Relaxed structures: In0.4375Ga0.5625As0.4375Sb0.5625/In0.25Al0.75Sb on InAs(001)

Each layer is strained to the substrate's lattice, and an alloy is one quasirandom cell.

A superlattice of the two layers (Al17As10Ga15In16Sb38), relaxed in r2SCAN:
96
Lattice="8.6069 0 0 0 8.6069 0 0 0 37.5367" pbc="T T T"
Ga 4.366 4.253 0.729
In 8.539 4.309 0.676
Ga 8.558 0.036 0.831
Ga 4.335 0.05 0.831
As 2.15 0.107 2.131
Sb 2.228 4.199 2.207
As 6.437 0.026 2.26
Sb 6.371 4.299 2.399
Ga 2.113 2.036 3.7
In 2.206 6.567 3.671
Ga 6.388 6.612 3.726
Ga 6.491 2.013 3.777
As 0.023 2.06 5.054
Sb 8.521 6.487 5.216
Sb 4.277 2.082 5.294
Sb 4.374 6.512 5.426
In 8.573 4.124 6.686
In 0.067 0.124 6.838
Ga 4.348 4.253 6.84
Ga 4.231 0.043 6.957
As 2.22 0.055 8.351
Sb 6.386 0.125 8.443
Sb 2.199 4.284 8.355
Sb 6.419 4.156 8.485
In 2.113 6.588 9.947
In 2.196 2.057 10.05
In 6.519 6.484 10.04
Ga 6.42 2.093 10.144
As 8.526 2.025 11.458
As 4.393 2.087 11.586
As 0.037 6.631 11.563
Sb 4.287 6.487 11.707
In 8.604 4.3 12.823
Ga 8.581 0.067 13.012
Ga 4.324 4.137 12.96
Ga 4.334 0.138 13.147
As 2.116 0.165 14.405
As 6.496 0.059 14.483
Sb 2.214 4.169 14.469
Sb 6.407 4.29 14.514
In 2.191 6.58 15.873
Ga 6.431 6.584 15.863
Ga 2.056 2.054 16.019
Ga 6.547 2.069 15.977
As 8.582 2.182 17.408
Sb 8.508 6.395 17.436
Sb 4.326 2.093 17.471
Sb 4.418 6.513 17.552
Al 8.55 4.168 18.898
In 8.549 0.086 19.007
Al 4.358 4.274 18.999
Al 4.372 0.028 19.119
Sb 2.123 4.277 20.42
Sb 2.211 0.011 20.586
Sb 6.482 4.247 20.622
Sb 6.407 0.03 20.789
In 2.134 6.402 22.23
Al 6.469 6.407 22.211
In 2.158 2.193 22.271
Al 6.45 2.182 22.316
Sb 8.536 2.159 23.944
Sb 4.399 6.43 23.863
Sb 8.506 6.438 23.893
Sb 4.375 2.166 23.95
Al 4.339 8.575 25.447
Al 4.338 4.326 25.46
Al 8.566 4.318 25.477
Al 8.568 8.584 25.465
Sb 2.159 4.39 26.953
Sb 2.154 8.518 26.972
Sb 6.439 4.306 27.063
Sb 6.448 8.603 27.079
In 2.165 2.165 28.629
Al 6.436 2.167 28.624
Al 2.166 6.438 28.622
Al 6.44 6.44 28.624
Sb 8.597 6.364 30.147
Sb 8.506 2.243 30.246
Sb 4.312 6.436 30.212
Sb 4.399 2.172 30.302
Al 4.346 8.584 31.773
In 8.551 8.575 31.83
Al 4.341 4.33 31.856
Al 8.552 4.337 31.856
Sb 2.143 4.321 33.338
Sb 2.256 8.6 33.339
Sb 6.445 4.344 33.516
Sb 6.33 8.572 33.509
Al 6.422 2.13 35.021
In 2.177 2.142 35.07
In 2.204 6.477 35.106
Al 6.403 6.484 35.129
Sb 8.496 2.036 36.64
Sb 4.41 2.135 36.73
Sb 8.527 6.607 36.684
Sb 4.382 6.469 36.846
